Relaxed crystal structures

MgH2F4 (C2/m), relaxed in r2SCAN+rVV10:
{"group": "C2/m", "cell": {"a": 9.035, "b": 3.044, "c": 4.821, "beta": 93.44}, "sites": [["Mg", "2a", 0, 0, 0], ["F", "4i", 0.1529, 0, 0.317], ["F", "4i", 0.3938, 0, 0.1621], ["H", "4i", 0.2593, 0, 0.2669]]}

MgH2F4 (P21/c), relaxed in r2SCAN+rVV10:
{"group": "P2_1/c", "cell": {"a": 5.82, "b": 4.492, "c": 5.633, "beta": 119.54}, "sites": [["Mg", "2a", 0, 0, 0], ["F", "4e", 0.1508, 0.3118, 0.8658], ["F", "4e", 0.3211, 0.7402, 0.1403], ["H", "4e", 0.2744, 0.5445, 0.0443]]}

Li2MgF4 (R-3m), relaxed in r2SCAN+rVV10:
{"group": "R-3m", "cell": {"a": 3.097, "c": 28.076}, "sites": [["Mg", "3a", 0, 0, 0], ["Li", "6c", 0, 0, 0.4447], ["F", "6c", 0, 0, 0.3657], ["F", "6c", 0, 0, 0.2205]]}

MgH2F4 (P4/nbm), relaxed in r2SCAN+rVV10:
{"group": "P4/nbm", "origin": 2, "cell": {"a": 4.914, "c": 4.926}, "sites": [["Mg", "2a", 0.25, 0.25, 0], ["F", "8m", 0.913, 0.087, 0.2224], ["H", "4h", 0.75, 0.25, 0.2424]]}

MgH2F4 (P21/c), relaxed in rev-vdW-DF2:
{"group": "P2_1/c", "cell": {"a": 6.029, "b": 4.549, "c": 5.728, "beta": 119.65}, "sites": [["Mg", "2a", 0, 0, 0], ["F", "4e", 0.1477, 0.3135, 0.8665], ["F", "4e", 0.3131, 0.7413, 0.1369], ["H", "4e", 0.2666, 0.5449, 0.0406]]}

MgH2F4 (Fdd2), relaxed in r2SCAN+rVV10:
{"group": "Fdd2", "cell": {"a": 8.854, "b": 9.765, "c": 5.63}, "sites": [["Mg", "8a", 0, 0, 0], ["F", "16b", 0.1795, 0.1216, 1.0001], ["F", "16b", 0.1461, 0.1384, 0.4994], ["H", "16b", 0.0514, 0.1414, 0.596]]}

MgH2F4 (Pnnm), relaxed in r2SCAN+rVV10:
{"group": "Pnnm", "cell": {"a": 9.103, "b": 4.99, "c": 3.046}, "sites": [["Mg", "2a", 0, 0, 0], ["F", "4g", 0.1268, 0.3236, 0], ["F", "4g", 0.382, 0.361, 0], ["H", "4g", 0.2373, 0.3349, 0]]}
